Relaxed structures from a DFT study of Zr(NMe2)4 adsorbed on 4H-SiC(0001), with one OH on each top Si atom

They can include metastable forms and reference structures, such as a clean host or a free molecule. Learned potentials proposed many of the starting structures, and made any amorphous part.

A slab (C56H48N4O12Si48Zr), relaxed in r2SCAN+rVV10 with the first 36 atoms held:
169
Lattice="10.6518 0 0 -5.3259 9.2248 0 0 0 35" pbc="T T F"
H 0 0 5
H 5.326 0 5
H 2.663 1.538 5
H 7.989 1.538 5
H 0 3.075 5
H 5.326 3.075 5
H -2.663 4.613 5
H 2.663 4.613 5
H 0 6.15 5
H 5.326 6.15 5
H -2.663 7.688 5
H 2.663 7.688 5
C 0 0 6.098
C 5.326 0 6.098
C 2.663 1.537 6.098
C 7.989 1.537 6.098
C 0 3.075 6.098
C 5.326 3.075 6.098
C -2.663 4.612 6.098
C 2.663 4.612 6.098
C 0 6.15 6.098
C 5.326 6.15 6.098
C -2.663 7.687 6.098
C 2.663 7.687 6.098
Si 3.551 0 6.729
Si 8.877 0 6.729
Si 0.888 1.537 6.729
Si 6.213 1.537 6.729
Si -1.775 3.075 6.729
Si 3.551 3.075 6.729
Si 0.888 4.612 6.729
Si 6.213 4.612 6.729
Si -1.775 6.15 6.729
Si 3.551 6.15 6.729
Si -4.438 7.687 6.729
Si 0.888 7.687 6.729
C 8.877 0.003 8.619
C 0.887 1.537 8.617
C 6.213 1.537 8.614
C -1.776 3.077 8.617
C 3.551 3.074 8.618
C 0.888 4.611 8.614
C 6.215 4.612 8.619
C -1.776 6.15 8.619
C 3.554 6.151 8.615
C -4.438 7.687 8.617
C 0.888 7.684 8.618
C -1.776 9.224 8.616
Si 0.002 0 9.249
Si 2.661 1.535 9.245
Si 7.986 1.542 9.246
Si -0.001 3.075 9.247
Si 5.328 3.073 9.247
Si 2.663 4.615 9.24
Si -0.001 6.143 9.246
Si 5.329 6.15 9.247
Si -2.664 7.688 9.248
Si 2.666 7.688 9.243
Si 0.001 9.223 9.24
Si -2.661 4.613 9.253
C 2.661 1.536 11.128
C 7.983 1.547 11.128
C -0.001 3.072 11.127
C 5.328 3.072 11.132
C -2.659 4.615 11.142
C 2.663 4.619 11.117
C -0.002 6.137 11.13
C 5.331 6.148 11.132
C -2.664 7.689 11.135
C 2.668 7.69 11.127
C -5.324 9.224 11.134
C 0.001 9.22 11.12
Si -0.882 7.678 11.747
Si 1.775 0.002 11.778
Si 7.103 0.004 11.752
Si 4.436 1.531 11.752
Si 9.758 1.539 11.763
Si 1.775 3.082 11.754
Si 7.104 3.087 11.782
Si -0.887 4.595 11.793
Si 4.435 4.61 11.752
Si -3.545 6.15 11.777
Si 1.773 6.154 11.754
Si 4.444 7.685 11.764
C 7.104 0.005 13.639
C 4.439 1.521 13.641
C 9.746 1.53 13.634
C 1.787 3.089 13.623
C 4.434 4.606 13.639
C 1.771 6.162 13.646
C -0.876 7.673 13.631
C 1.776 0.004 13.695
C 7.1 3.102 13.687
C -0.882 4.581 13.697
C -3.546 6.158 13.678
C 4.444 7.678 13.664
Si 5.319 3.065 14.238
Si 2.653 4.617 14.243
Si 5.322 6.138 14.25
Si -2.638 7.682 14.248
Si 2.661 7.694 14.247
Si 0.007 9.217 14.227
Si 10.626 0.008 14.266
Si 2.67 1.568 14.259
Si 7.984 1.551 14.268
Si 0.03 3.02 14.34
Si -0.005 6.128 14.251
Si -2.647 4.633 14.364
O 10.472 0.038 15.915
O 7.928 1.54 15.919
O 2.739 1.703 15.906
O 0.215 2.763 15.903
O 5.319 3.042 15.9
O 2.588 4.693 15.908
O -0.01 6.12 15.933
O 5.239 6.102 15.913
O -2.431 7.622 15.923
O 2.637 7.675 15.909
O -0.084 9.218 15.888
O -2.672 4.782 15.989
H -0.156 0.994 16.184
H 1.904 2.158 16.191
H 4.507 2.628 16.25
H 3.111 5.441 16.239
H 0.764 5.612 16.24
H -1.735 8.262 16.189
H 7.15 2.011 16.254
H 5.491 5.228 16.25
H 3.323 8.258 16.278
H 0.651 8.756 16.315
H -0.288 3.789 17.097
H -4.345 7.692 17.115
H 0.971 7.345 17.624
H 6.171 3.974 17.665
Zr -2.163 5.88 17.656
H 2.702 0.023 17.946
H 8.606 2.594 17.999
N -0.589 4.109 18.047
H 1.009 0.517 18.069
N -4.007 7.642 18.075
H 1.191 5.22 18.307
C -3.579 9.012 18.411
H 5.028 6.371 18.512
C 0.491 7.679 18.539
H 0.484 8.781 18.548
H -0.456 2.063 18.552
C -1.185 2.88 18.596
C 6.31 4.007 18.744
N -0.847 7.149 18.672
H 1.293 3.536 18.836
C 0.64 4.416 18.789
C 5.476 7.287 18.889
H 4.721 8.082 18.862
H 6.498 2.969 19.068
N 7.404 4.877 19.111
H 5.357 4.311 19.208
H 1.127 7.367 19.383
H -3.48 9.104 19.492
H -1.482 3.029 19.632
H 0.396 4.732 19.806
H 5.779 7.129 19.925
C -1.352 7.55 19.975
H -2.393 7.258 20.119
H -1.298 8.641 20.1
C 7.608 4.828 20.542
H -2.071 5.227 20.831
H -0.761 7.103 20.791
H 7.56 3.791 20.905
H 6.836 5.386 21.099

A slab (C48H24O12Si48), relaxed in r2SCAN+rVV10 with the first 36 atoms held:
132
Lattice="10.6518 0 0 -5.3259 9.2248 0 0 0 28" pbc="T T F"
H 0 0 5
H 5.326 0 5
H 2.663 1.538 5
H 7.989 1.538 5
H 0 3.075 5
H 5.326 3.075 5
H -2.663 4.613 5
H 2.663 4.613 5
H 0 6.15 5
H 5.326 6.15 5
H -2.663 7.688 5
H 2.663 7.688 5
C 0 0 6.098
C 5.326 0 6.098
C 2.663 1.537 6.098
C 7.989 1.537 6.098
C 0 3.075 6.098
C 5.326 3.075 6.098
C -2.663 4.612 6.098
C 2.663 4.612 6.098
C 0 6.15 6.098
C 5.326 6.15 6.098
C -2.663 7.687 6.098
C 2.663 7.687 6.098
Si 3.551 0 6.729
Si 8.877 0 6.729
Si 0.888 1.537 6.729
Si 6.213 1.537 6.729
Si -1.775 3.075 6.729
Si 3.551 3.075 6.729
Si 0.888 4.612 6.729
Si 6.213 4.612 6.729
Si -1.775 6.15 6.729
Si 3.551 6.15 6.729
Si -4.438 7.687 6.729
Si 0.888 7.687 6.729
C 3.551 0.001 8.618
C 8.878 0.002 8.618
C 0.888 1.536 8.618
C 6.214 1.537 8.615
C -1.775 3.076 8.617
C 3.55 3.074 8.618
C 0.888 4.612 8.615
C 6.213 4.611 8.617
C 3.551 6.15 8.617
C -1.776 6.152 8.617
C -4.438 7.687 8.617
C 0.889 7.687 8.616
Si 5.327 -0.001 9.245
Si 2.662 1.537 9.25
Si 7.988 1.539 9.245
Si 0.001 3.075 9.245
Si 5.326 3.072 9.246
Si -2.663 4.614 9.245
Si 2.663 4.612 9.245
Si 0.001 6.149 9.243
Si 5.326 6.149 9.246
Si -2.664 7.689 9.248
Si 2.665 7.689 9.245
Si -5.324 9.224 9.249
C 2.662 1.538 11.137
C 7.987 1.542 11.127
C 0 3.073 11.128
C 5.326 3.07 11.129
C -2.663 4.616 11.128
C 2.662 4.612 11.127
C 0.002 6.148 11.123
C 5.326 6.147 11.128
C -2.664 7.691 11.133
C 2.667 7.691 11.127
C -5.324 9.223 11.134
C 0.001 9.222 11.127
Si 1.776 0.002 11.78
Si 7.103 0.003 11.763
Si 4.438 1.531 11.766
Si 9.761 1.536 11.759
Si 1.773 3.078 11.766
Si 7.101 3.081 11.763
Si -0.887 4.612 11.759
Si 4.438 4.607 11.76
Si -3.552 6.154 11.765
Si 1.778 6.154 11.757
Si -0.885 7.683 11.76
Si 4.442 7.683 11.768
C 9.759 1.536 13.644
C 4.44 4.599 13.645
C 1.783 6.158 13.642
C -0.882 7.679 13.645
C 1.776 0.006 13.687
C 7.107 0.007 13.652
C 4.438 1.523 13.661
C 1.771 3.084 13.667
C 7.101 3.09 13.658
C -0.885 4.612 13.651
C -3.552 6.157 13.656
C 4.446 7.678 13.663
Si 2.668 1.551 14.277
Si 7.989 1.551 14.267
Si -0.007 3.071 14.251
Si 5.329 3.062 14.264
Si -2.661 4.624 14.262
Si 2.669 4.622 14.259
Si 5.325 6.137 14.268
Si 0.013 6.151 14.259
Si -2.654 7.681 14.274
Si 2.668 7.691 14.264
Si 0.007 9.213 14.263
Si 5.312 9.222 14.276
O 2.756 1.624 15.929
O 8.047 1.628 15.914
O 0.061 3.007 15.912
O 5.41 3.003 15.915
O 2.633 4.62 15.914
O 7.976 4.629 15.92
O 5.236 6.113 15.916
O 0.031 6.185 15.909
O -2.624 7.546 15.916
O 2.639 7.66 15.915
O -0.036 9.222 15.915
O 5.163 9.185 15.918
H -0.156 0.831 16.335
H 7.249 2.029 16.295
H 2.119 2.227 16.336
H 4.663 2.523 16.307
H -0.797 3.164 16.335
H 3.307 5.206 16.297
H -2.344 5.468 16.281
H 5.87 5.521 16.343
H 0.776 5.697 16.291
H 3.388 8.139 16.307
H 0.583 8.594 16.317
H -2.012 8.152 16.357
